Relaxed structures from a DFT study of AlH2Cp adsorbed on Al/Ir-terminated IrAl(110)

They can include metastable forms and reference structures, such as a clean host or a free molecule. Learned potentials proposed many of the starting structures, and made any amorphous part.

A slab (Al33C5H7Ir32), relaxed in rev-vdW-DF2 with the first 32 atoms held:
77
Lattice="10.4141 0 0 -3.4714 9.8185 0 0 0 25" pbc="T T F"
Ir 0.868 1.227 6
Al 3.471 1.227 6
Ir 6.075 1.227 6
Al 8.678 1.227 6
Al 0 3.682 6
Ir 2.603 3.682 6
Al 5.207 3.682 6
Ir 7.81 3.682 6
Ir -0.868 6.136 6
Al 1.736 6.136 6
Ir 4.339 6.136 6
Al 6.943 6.136 6
Al -1.736 8.591 6
Ir 0.868 8.591 6
Al 3.471 8.591 6
Ir 6.075 8.591 6
Al 0 0 8.126
Ir 2.603 0 8.126
Al 5.207 0 8.126
Ir 7.81 0 8.126
Ir -0.868 2.455 8.126
Al 1.736 2.455 8.126
Ir 4.339 2.455 8.126
Al 6.943 2.455 8.126
Al -1.736 4.909 8.126
Ir 0.868 4.909 8.126
Al 3.471 4.909 8.126
Ir 6.075 4.909 8.126
Ir -2.603 7.364 8.126
Al 0 7.364 8.126
Ir 2.603 7.364 8.126
Al 5.207 7.364 8.126
Ir 0.864 1.228 10.244
Ir 6.071 1.235 10.201
Ir 7.844 3.647 10.222
Ir 2.585 3.705 10.23
Al 5.218 3.696 10.241
Ir -0.833 6.119 10.222
Ir 4.337 6.139 10.196
Ir 0.828 8.62 10.223
Ir 6.073 8.588 10.19
Al 3.478 1.24 10.289
Al 8.67 1.21 10.298
Al 0.003 3.679 10.288
Al 6.937 6.13 10.264
Al 1.743 6.157 10.297
Al -1.749 8.576 10.269
Al 3.464 8.591 10.256
Ir 4.36 2.457 12.321
Ir 6.072 4.883 12.27
Ir 7.798 7.339 12.271
Ir 2.644 7.391 12.288
Ir 4.324 9.763 12.29
Ir -0.839 2.478 12.417
Al 1.757 2.466 12.421
Ir 0.836 4.888 12.418
Al 8.614 4.935 12.393
Ir -0.853 9.768 12.421
Al 6.91 9.773 12.411
Al 6.926 2.404 12.486
Al 3.493 4.917 12.467
Al 0.036 7.37 12.458
Al 1.77 9.813 12.506
Al 5.219 7.332 12.57
H -1.292 9.716 14.008
Al 3.254 1.614 14.369
C -0.913 3.39 14.438
C -0.07 4.636 14.439
C -0.017 2.252 14.465
C 1.319 4.23 14.478
C 1.412 2.728 14.688
H -0.333 1.319 14.94
H 8.531 3.386 14.94
H -0.432 5.542 14.93
H 2.064 4.873 14.953
H 3.783 1.252 15.825
H 1.652 2.548 15.758

A slab (Al33C5H7Ir32), relaxed in rev-vdW-DF2 with the first 32 atoms held:
77
Lattice="10.4141 0 0 -3.4714 9.8185 0 0 0 25" pbc="T T F"
Ir 0.868 1.227 6
Al 3.471 1.227 6
Ir 6.075 1.227 6
Al 8.678 1.227 6
Al 0 3.682 6
Ir 2.603 3.682 6
Al 5.207 3.682 6
Ir 7.81 3.682 6
Ir -0.868 6.136 6
Al 1.736 6.136 6
Ir 4.339 6.136 6
Al 6.943 6.136 6
Al -1.736 8.591 6
Ir 0.868 8.591 6
Al 3.471 8.591 6
Ir 6.075 8.591 6
Al 0 0 8.126
Ir 2.603 0 8.126
Al 5.207 0 8.126
Ir 7.81 0 8.126
Ir -0.868 2.455 8.126
Al 1.736 2.455 8.126
Ir 4.339 2.455 8.126
Al 6.943 2.455 8.126
Al -1.736 4.909 8.126
Ir 0.868 4.909 8.126
Al 3.471 4.909 8.126
Ir 6.075 4.909 8.126
Ir -2.603 7.364 8.126
Al 0 7.364 8.126
Ir 2.603 7.364 8.126
Al 5.207 7.364 8.126
Ir 0.851 1.241 10.197
Ir 6.108 1.21 10.233
Ir 2.603 3.682 10.192
Ir 7.819 3.664 10.217
Ir -0.867 6.139 10.197
Ir 4.33 6.139 10.183
Ir 0.87 8.59 10.196
Ir 6.052 8.609 10.213
Al 3.467 1.222 10.257
Al 8.667 1.223 10.336
Al 0.008 3.696 10.267
Al 5.212 3.675 10.275
Al 1.729 6.129 10.251
Al 6.948 6.136 10.252
Al -1.737 8.598 10.274
Al 3.468 8.596 10.306
Ir 2.616 0.009 12.277
Ir 4.312 2.435 12.259
Ir -0.837 2.467 12.339
Ir 0.88 4.927 12.272
Ir 6.08 4.936 12.252
Ir 2.563 7.313 12.26
Ir 7.792 7.367 12.267
Al 5.192 7.338 12.416
Ir 4.324 9.793 12.441
Al 0.038 0.015 12.459
Al 5.195 -0.001 12.482
Al 1.726 2.456 12.542
Al -1.73 4.915 12.476
Al 3.478 4.885 12.504
Al -0.032 7.37 12.526
Al 6.888 2.485 12.672
H 7.025 2.664 14.43
Al 8.741 2.541 14.654
H 5.242 8.371 14.68
C 4.661 9.304 14.694
H 2.589 8.435 14.806
C 3.28 9.208 15.148
C 8.732 0.543 15.55
H 9.802 0.566 15.787
H 9.15 3.561 15.813
C 6.501 0.335 16.129
C 7.721 0.99 16.427
H 5.541 0.54 16.599
H 7.854 1.741 17.206

A slab (Al33C5H7Ir32), relaxed in rev-vdW-DF2 with the first 32 atoms held:
77
Lattice="10.4141 0 0 -3.4714 9.8185 0 0 0 25" pbc="T T F"
Ir 0.868 1.227 6
Al 3.471 1.227 6
Ir 6.075 1.227 6
Al 8.678 1.227 6
Al 0 3.682 6
Ir 2.603 3.682 6
Al 5.207 3.682 6
Ir 7.81 3.682 6
Ir -0.868 6.136 6
Al 1.736 6.136 6
Ir 4.339 6.136 6
Al 6.943 6.136 6
Al -1.736 8.591 6
Ir 0.868 8.591 6
Al 3.471 8.591 6
Ir 6.075 8.591 6
Al 0 0 8.126
Ir 2.603 0 8.126
Al 5.207 0 8.126
Ir 7.81 0 8.126
Ir -0.868 2.455 8.126
Al 1.736 2.455 8.126
Ir 4.339 2.455 8.126
Al 6.943 2.455 8.126
Al -1.736 4.909 8.126
Ir 0.868 4.909 8.126
Al 3.471 4.909 8.126
Ir 6.075 4.909 8.126
Ir -2.603 7.364 8.126
Al 0 7.364 8.126
Ir 2.603 7.364 8.126
Al 5.207 7.364 8.126
Ir 0.903 1.205 10.228
Ir 6.051 1.248 10.206
Al 8.682 1.221 10.244
Ir 7.809 3.686 10.192
Ir -0.858 6.128 10.187
Ir 4.345 6.125 10.209
Ir 0.823 8.612 10.219
Ir 6.083 8.582 10.191
Al 3.471 1.24 10.3
Al -0.002 3.662 10.261
Ir 2.638 3.669 10.256
Al 5.213 3.693 10.313
Al 1.75 6.139 10.255
Al 6.948 6.136 10.252
Al -1.745 8.575 10.299
Al 3.481 8.589 10.255
Ir 2.607 7.377 12.246
Ir 7.83 0.011 12.259
Ir 9.533 2.413 12.253
Ir 0.845 4.915 12.277
Ir 6.117 4.959 12.29
Ir 7.783 7.318 12.285
Ir 2.6 0.056 12.41
Ir 4.384 2.398 12.428
Al -0.027 7.333 12.441
Al 1.813 9.778 12.38
Al 6.984 2.486 12.459
Al -1.707 4.896 12.534
Al 5.193 7.385 12.543
Al 6.921 9.783 12.457
Al 1.681 2.488 12.562
Al 3.512 4.953 12.676
C 3.462 0.157 14.411
C 4.525 1.212 14.397
C 2.182 0.843 14.47
C 3.891 2.498 14.549
H 3.201 4.937 14.46
Al 1.574 4.336 14.559
H 5.525 1.01 14.793
C 2.405 2.329 14.776
H 1.324 0.357 14.939
H 0.17 9.028 14.924
H 4.425 3.314 15.037
H 2.138 2.445 15.849
H 0.945 4.743 15.963

A slab (Al33C5H7Ir32), relaxed in rev-vdW-DF2 with the first 32 atoms held:
77
Lattice="10.4141 0 0 -3.4714 9.8185 0 0 0 25" pbc="T T F"
Ir 0.868 1.227 6
Al 3.471 1.227 6
Ir 6.075 1.227 6
Al 8.678 1.227 6
Al 0 3.682 6
Ir 2.603 3.682 6
Al 5.207 3.682 6
Ir 7.81 3.682 6
Ir -0.868 6.136 6
Al 1.736 6.136 6
Ir 4.339 6.136 6
Al 6.943 6.136 6
Al -1.736 8.591 6
Ir 0.868 8.591 6
Al 3.471 8.591 6
Ir 6.075 8.591 6
Al 0 0 8.126
Ir 2.603 0 8.126
Al 5.207 0 8.126
Ir 7.81 0 8.126
Ir -0.868 2.455 8.126
Al 1.736 2.455 8.126
Ir 4.339 2.455 8.126
Al 6.943 2.455 8.126
Al -1.736 4.909 8.126
Ir 0.868 4.909 8.126
Al 3.471 4.909 8.126
Ir 6.075 4.909 8.126
Ir -2.603 7.364 8.126
Al 0 7.364 8.126
Ir 2.603 7.364 8.126
Al 5.207 7.364 8.126
Ir 0.887 1.204 10.23
Al 8.668 1.213 10.241
Ir 6.041 1.262 10.222
Ir 2.607 3.681 10.244
Ir 7.814 3.674 10.201
Ir -0.829 6.108 10.224
Ir 4.341 6.139 10.19
Ir 0.833 8.608 10.222
Ir 6.077 8.589 10.196
Al 3.469 1.231 10.288
Al -0.007 3.669 10.289
Al 5.216 3.699 10.297
Al 6.95 6.136 10.256
Al 1.749 6.151 10.269
Al -1.743 8.571 10.297
Al 3.477 8.597 10.263
Ir 7.814 0.026 12.269
Ir 9.525 2.452 12.321
Ir 6.09 4.965 12.29
Ir 7.77 7.337 12.288
Ir 2.616 7.388 12.271
Ir 2.637 0.022 12.419
Al 1.714 2.443 12.422
Ir 4.312 2.432 12.416
Ir 0.853 4.959 12.422
Al 3.503 4.954 12.411
Al 1.801 9.793 12.393
Al 6.96 2.505 12.485
Al 8.643 4.915 12.506
Al -0.036 7.357 12.459
Al 6.922 9.811 12.467
Al 5.195 7.396 12.57
H 1.287 5.018 14.01
C 3.546 0.276 14.439
C 4.389 1.521 14.437
Al 0.216 3.297 14.367
C 2.157 0.681 14.48
C 3.492 2.659 14.465
C 2.064 2.183 14.688
H 5.359 1.525 14.939
H 3.81 3.592 14.939
H 0.437 9.188 14.93
H 1.413 0.037 14.957
H 1.822 2.367 15.757
H -0.311 3.656 15.825
